Relaxed structures from a DFT study of gaseous SnMe3(OH); name: hydroxotrimethyltin

They can include metastable forms and fragments. An ion may have rearranged or come apart. Learned potentials proposed many of the starting structures.

The neutral form of SnMe3(OH) (3 C, 10 H, 1 O and 1 Sn atoms, singlet), relaxed in ωB97X-D3(BJ):
15
pbc="F F F"
Sn 0.061 0.214 -0.083
C 0.77 -0.125 1.896
H 0.294 -1.017 2.331
H 1.859 -0.281 1.894
H 0.541 0.741 2.533
C 0.63 -1.359 -1.401
H 0.149 -2.305 -1.108
H 1.721 -1.504 -1.378
H 0.331 -1.117 -2.431
C -2.003 0.686 -0.172
H -2.619 -0.163 0.161
H -2.284 0.942 -1.203
H -2.217 1.55 0.474
O 0.903 1.882 -0.746
H 1.864 1.854 -0.768

The cation of SnMe3(OH) (3 C, 10 H, 1 O and 1 Sn atoms, charge +1, doublet), relaxed in ωB97X-D3(BJ):
15
pbc="F F F"
Sn -0.032 0.486 0.185
C 0.974 -0.162 1.91
H 0.552 -1.114 2.259
H 2.044 -0.279 1.688
H 0.845 0.602 2.692
C 0.505 -1.407 -1.341
H -0.218 -2.134 -0.953
H 1.56 -1.536 -1.075
H 0.273 -0.888 -2.278
C -2.057 0.639 -0.321
H -2.58 -0.307 -0.132
H -2.124 0.917 -1.382
H -2.503 1.436 0.294
O 0.923 1.77 -0.885
H 1.839 1.977 -0.661

The anion of SnMe3(OH) (3 C, 10 H, 1 O and 1 Sn atoms, charge -1, doublet), relaxed in ωB97X-D3(BJ):
15
pbc="F F F"
Sn 0.406 0.462 -0.376
C 0.837 -0.094 1.685
H 0.233 -0.969 1.984
H 1.902 -0.346 1.821
H 0.597 0.756 2.346
C 0.554 -1.633 -1.242
H -0.085 -2.302 -0.635
H 1.596 -1.99 -1.208
H 0.205 -1.642 -2.289
C -1.77 0.572 -0.334
H -2.193 -0.344 0.115
H -2.19 0.685 -1.347
H -2.076 1.444 0.267
O 0.717 2.548 -0.029
H 1.268 2.85 -0.76
